Relaxed structures from a DFT study of the reaction AlCl3* → AlCl2* + Cl* on Al-terminated θ-CuAl2(001) precovered with 21.9 Cu per nm²

They can include metastable forms and reference structures, such as a clean host or a free molecule. Learned potentials proposed many of the starting structures, and made any amorphous part.

A slab (Al64Cu56), relaxed in rev-vdW-DF2 with the first 48 atoms held:
120
Lattice="12.0884 0 0 0 12.0884 0 0 0 25" pbc="T T F"
Al 3.979 0.957 6
Al 10.023 0.957 6
Al 0.957 2.065 6
Al 7.001 2.065 6
Al 5.088 3.979 6
Al 11.132 3.979 6
Al 2.065 5.088 6
Al 8.11 5.088 6
Al 3.979 7.001 6
Al 10.023 7.001 6
Al 0.957 8.11 6
Al 7.001 8.11 6
Al 5.088 10.023 6
Al 11.132 10.023 6
Al 2.065 11.132 6
Al 8.11 11.132 6
Cu 0 0 7.218
Cu 6.044 0 7.218
Cu 3.022 3.022 7.218
Cu 9.066 3.022 7.218
Cu 0 6.044 7.218
Cu 6.044 6.044 7.218
Cu 3.022 9.066 7.218
Cu 9.066 9.066 7.218
Al 2.065 0.957 8.435
Al 8.11 0.957 8.435
Al 5.088 2.065 8.435
Al 11.132 2.065 8.435
Al 0.957 3.979 8.435
Al 7.001 3.979 8.435
Al 3.979 5.088 8.435
Al 10.023 5.088 8.435
Al 2.065 7.001 8.435
Al 8.11 7.001 8.435
Al 5.088 8.11 8.435
Al 11.132 8.11 8.435
Al 0.957 10.023 8.435
Al 7.001 10.023 8.435
Al 3.979 11.132 8.435
Al 10.023 11.132 8.435
Cu 0 0 9.653
Cu 6.044 0 9.653
Cu 3.022 3.022 9.653
Cu 9.066 3.022 9.653
Cu 0 6.044 9.653
Cu 6.044 6.044 9.653
Cu 3.022 9.066 9.653
Cu 9.066 9.066 9.653
Al 8.07 5.057 10.649
Al 1.01 8.043 10.704
Al 5.011 10.064 10.735
Al 4 0.954 10.781
Al 10.025 0.977 10.824
Al 0.941 2.079 10.825
Al 5.097 3.951 10.839
Al 11.128 4.016 10.842
Al 2.026 5.068 10.849
Al 4.001 7.012 10.819
Al 10.074 7.088 10.756
Al 7.026 8.061 10.757
Al 8.128 11.13 10.814
Al 2.058 11.157 10.822
Al 7.034 2.045 10.86
Al 11.128 10.016 10.904
Cu 0.012 0.025 12.142
Cu 2.985 3 12.122
Cu 9.05 3.134 12.137
Cu 6.112 5.989 12.178
Cu 12.033 6.094 12.194
Cu 2.951 9.181 12.177
Cu 6.177 12.062 12.159
Cu 8.995 9.157 12.25
Cu 9.041 5.926 12.627
Cu 6.392 9.47 12.631
Cu 2.365 6.78 12.747
Cu 0.462 8.645 12.936
Al 4.631 1.525 13.335
Al 10.675 1.71 13.396
Al 1.508 1.523 13.541
Al 4.413 4.607 13.459
Al 7.612 1.625 13.645
Al 10.743 4.486 13.649
Al 1.466 4.562 13.627
Al 4.651 7.738 13.552
Al 4.444 10.699 13.564
Al 7.415 4.322 13.673
Al 7.527 7.548 13.741
Al 10.683 10.539 13.659
Al 1.606 10.79 13.668
Al 10.535 7.54 13.807
Al 7.938 11.046 13.757
Cu 3.151 2.899 14.834
Cu 2.534 8.662 14.788
Cu 5.923 5.941 14.912
Cu 11.957 0.198 15.011
Cu 3.276 0.288 14.991
Cu 5.762 2.842 15.008
Cu 3.156 6.19 15.042
Cu 5.844 0.103 15.145
Cu 9.456 0.509 15.109
Cu 12.053 2.941 15.059
Cu 8.92 9.12 15.129
Cu 6.338 9.52 15.146
Cu 9.017 5.811 15.163
Cu 0.081 9.223 15.292
Cu 9.472 3.156 15.382
Al 0.931 6.948 15.842
Cu 11.282 5.154 15.991
Cu 4.754 7.847 16.024
Cu 4.129 10.27 15.976
Cu 1.677 4.467 16.105
Cu 1.66 10.924 16.14
Cu 1.588 1.541 16.198
Cu 7.581 1.674 16.172
Cu 7.324 4.295 16.184
Cu 4.421 4.504 16.214
Cu 7.411 7.439 16.192
Cu 10.533 7.572 16.233
Cu 10.447 10.638 16.236
Cu 7.874 11.161 16.264
